Relaxed point defects in Sr3Al2O6 (I4/mmm)

Each is one defect in a periodic cell, named by the atoms that it adds and removes. Nearby atoms may have rearranged, and its site needn't be the most stable one. Unless it was free, the lattice is the bulk crystal's, which may come from another functional.

O in place of one Sr atom (Al18O55Sr26, charge -3, atomic moments summing to 0.9 μB), loosely relaxed in r2SCAN:
99
Lattice="11.2499 0 0 0 11.2499 0 5.6249 5.6249 10.0852" pbc="T T T"
O 7.491 1.859 1.692
O 5.626 3.743 1.727
O 9.342 3.748 1.732
O 3.745 5.623 1.726
O 7.481 5.616 1.719
O 11.214 5.638 1.714
O 1.862 7.489 1.692
O 5.617 7.479 1.717
O 9.34 7.485 1.718
O 3.75 9.34 1.733
O 7.487 9.338 1.717
O 5.64 11.211 1.715
Al 1.791 1.789 1.82
O 3.831 1.845 1.806
O 1.847 3.829 1.808
O 11.153 1.882 1.896
O 11.214 9.303 1.886
O 1.884 11.152 1.896
O 9.306 11.212 1.885
Al 5.635 1.841 2.094
Al 9.359 1.827 2.124
Al 1.842 5.634 2.094
Al 5.603 5.602 2.096
Al 9.366 5.61 2.085
Al 1.828 9.357 2.123
Al 5.612 9.364 2.086
Al 9.374 9.373 2.143
Sr 3.684 3.679 3.624
Sr 11.263 11.261 3.624
Sr 7.486 3.735 3.692
Sr 11.267 3.702 3.653
Sr 3.738 7.483 3.692
Sr 7.476 7.481 3.729
Sr 11.226 7.481 3.712
Sr 7.485 11.219 3.712
Sr 3.699 11.27 3.654
O 13.118 13.12 3.816
O 5.62 5.617 3.891
O 9.344 5.626 3.884
O 13.1 5.678 3.891
O 5.623 9.347 3.885
O 9.295 9.29 3.943
O 13.146 9.269 3.923
O 5.682 13.097 3.89
O 9.271 13.144 3.924
O 3.669 3.669 6.138
O 7.521 3.647 6.153
O 11.255 3.719 6.192
O 3.646 7.519 6.153
O 11.308 7.475 6.189
O 3.729 11.248 6.191
O 11.245 11.244 6.188
O 7.474 11.305 6.189
O 7.496 7.487 6.261
Sr 13.108 13.098 6.349
Sr 9.332 5.641 6.423
Sr 13.111 5.598 6.366
Sr 5.647 9.319 6.424
Sr 13.114 9.364 6.386
Sr 5.599 13.112 6.366
Sr 9.362 13.111 6.386
Sr 5.635 5.637 6.453
Sr 9.305 9.305 6.455
Al 15.001 14.999 7.938
Al 11.261 7.467 7.985
Al 14.984 7.453 7.952
Al 11.232 11.229 7.982
Al 14.993 11.236 7.989
Al 7.47 11.259 7.986
Al 7.455 14.981 7.953
Al 11.239 14.991 7.99
O 7.509 5.526 8.177
O 14.932 5.589 8.194
O 5.529 7.506 8.18
O 5.591 14.932 8.194
Al 7.416 7.413 8.257
O 9.456 7.471 8.269
O 11.252 9.371 8.349
O 14.97 9.374 8.344
O 7.473 9.453 8.271
O 9.373 11.25 8.349
O 9.376 14.967 8.344
O 11.267 5.589 8.363
O 13.118 7.486 8.386
O 13.11 11.242 8.361
O 5.591 11.264 8.361
O 7.486 13.114 8.385
O 11.245 13.108 8.359
O 14.968 13.111 8.359
O 13.113 14.965 8.358
Sr 9.2 5.658 10.08
O 7.507 7.505 10.081
Sr 5.661 9.199 10.08
Sr 9.271 9.268 10.08
Sr 13.119 9.363 10.08
Sr 9.363 13.117 10.08
Sr 13.114 13.111 10.08
Sr 16.845 13.206 10.081
Sr 13.208 16.842 10.081
